Relaxed point defects in FeCo3 (Fm-3m)

Each is one defect in a periodic cell, named by the atoms that it adds and removes. Nearby atoms may have rearranged, and its site needn't be the most stable one. Unless it was free, the lattice is the bulk crystal's, which may come from another functional.

One Fe vacancy (Co48Fe15, net moment 132.3 μB), relaxed in r2SCAN:
63
Lattice="-5.6337 5.6337 -5.6337 5.6337 5.6337 -5.6337 5.6337 -5.6337 -5.6337" pbc="T T T"
Co 4.234 4.234 -15.453
Co 4.227 1.409 -12.675
Co 1.41 4.227 -12.675
Co 4.227 4.226 -12.673
Co 2.811 0.006 -11.261
Fe 5.642 0.01 -11.257
Co 0.007 2.811 -11.261
Fe 2.81 2.809 -11.258
Co 5.641 2.812 -11.262
Fe 8.443 2.812 -11.258
Fe 0.011 5.642 -11.257
Co 2.813 5.64 -11.262
Fe 2.812 8.442 -11.258
Co 4.227 -1.408 -9.858
Co 1.383 1.382 -9.885
Co 9.858 1.396 -9.872
Co -1.407 4.227 -9.858
Co 4.228 4.227 -9.901
Co 1.396 9.857 -9.872
Co 4.226 1.422 -9.845
Co 7.029 1.425 -9.842
Co 1.423 4.225 -9.845
Co 7.029 4.229 -9.844
Co 1.426 7.029 -9.842
Co 4.23 7.029 -9.844
Co 0.007 0.006 -8.456
Fe 2.81 0.009 -8.458
Co 5.641 0.005 -8.455
Fe 8.443 0.009 -8.456
Fe 0.009 2.809 -8.458
Co 8.445 2.815 -8.452
Co 0.006 5.64 -8.455
Fe 0.01 8.442 -8.456
Co 2.816 8.445 -8.452
Co 2.864 2.863 -8.404
Fe 5.55 2.902 -8.366
Fe 2.902 5.549 -8.366
Co 5.58 5.579 -8.385
Co 4.234 -4.185 -7.033
Co 1.41 -1.408 -7.041
Co 4.227 -1.406 -7.041
Co -1.407 1.409 -7.041
Co 1.423 1.422 -7.042
Co 4.228 1.366 -7.04
Co 7.029 1.424 -7.038
Co -4.185 4.234 -7.033
Co -1.405 4.226 -7.041
Co 1.367 4.227 -7.04
Co 1.424 7.029 -7.038
Fe 2.902 2.902 -5.718
Co 5.58 2.883 -5.688
Co 2.883 5.579 -5.688
Co 5.565 5.565 -5.703
Fe 0.011 0.01 -5.626
Co 2.813 0.005 -5.627
Co 0.006 2.812 -5.627
Co 1.426 1.425 -4.239
Co 4.23 1.424 -4.238
Co 1.424 4.229 -4.238
Fe 2.812 0.009 -2.825
Fe 0.01 2.812 -2.825
Co 2.816 2.815 -2.822
Co 1.396 1.396 -1.41

One Co vacancy (Co47Fe16, net moment 133.2 μB), relaxed in r2SCAN:
63
Lattice="-5.6337 5.6337 -5.6337 5.6337 5.6337 -5.6337 5.6337 -5.6337 -5.6337" pbc="T T T"
Co 4.238 4.238 -15.492
Co 2.822 2.822 -14.082
Fe 5.624 2.826 -14.074
Fe 2.826 5.624 -14.074
Co 4.212 1.407 -12.663
Co 1.407 4.212 -12.663
Co 4.204 4.204 -12.655
Co 5.631 2.822 -11.273
Co 2.822 5.631 -11.273
Fe 5.624 5.624 -11.277
Co 2.769 0.048 -11.219
Fe 0.094 0.094 -11.174
Fe 2.723 2.723 -11.174
Co 0.048 2.769 -11.219
Co 4.212 -1.396 -9.86
Co 4.276 1.408 -9.859
Co 7.042 1.408 -9.859
Co 9.808 1.408 -9.859
Co -1.396 4.212 -9.86
Co 4.212 4.212 -9.858
Co 1.408 4.276 -9.859
Co 1.408 7.042 -9.859
Co 1.408 9.808 -9.859
Co 0.048 0.048 -8.499
Fe 2.723 0.094 -8.544
Fe 0.094 2.723 -8.544
Co 2.769 2.769 -8.499
Co 2.822 -2.814 -8.445
Fe 5.624 -2.807 -8.441
Co 5.631 -0.005 -8.445
Co -2.814 2.822 -8.445
Fe 5.625 2.827 -8.441
Fe -2.807 5.624 -8.441
Co -0.005 5.631 -8.445
Fe 2.827 5.625 -8.441
Co 5.628 5.628 -8.448
Co 1.407 -1.396 -7.055
Co 4.204 -1.387 -7.063
Co -1.396 1.407 -7.055
Co 4.212 1.409 -7.055
Co -1.387 4.204 -7.063
Co 1.409 4.212 -7.055
Co 4.238 -4.224 -7.029
Co 1.408 1.408 -6.991
Co 7.042 1.408 -7.042
Co -4.224 4.238 -7.029
Co 4.246 4.246 -7.021
Co 1.408 7.042 -7.042
Fe 2.826 -2.807 -5.644
Co 2.822 -0.005 -5.636
Fe 5.624 -0.009 -5.644
Fe -2.807 2.826 -5.644
Co -0.005 2.822 -5.636
Fe 2.827 2.827 -5.643
Co 5.628 2.819 -5.639
Fe -0.009 5.624 -5.644
Co 2.819 5.628 -5.639
Co 1.408 -1.408 -4.225
Co -1.408 1.408 -4.225
Co 1.408 1.408 -4.225
Co 4.225 1.408 -4.225
Co 1.408 4.225 -4.225
Co 1.408 1.408 -1.459
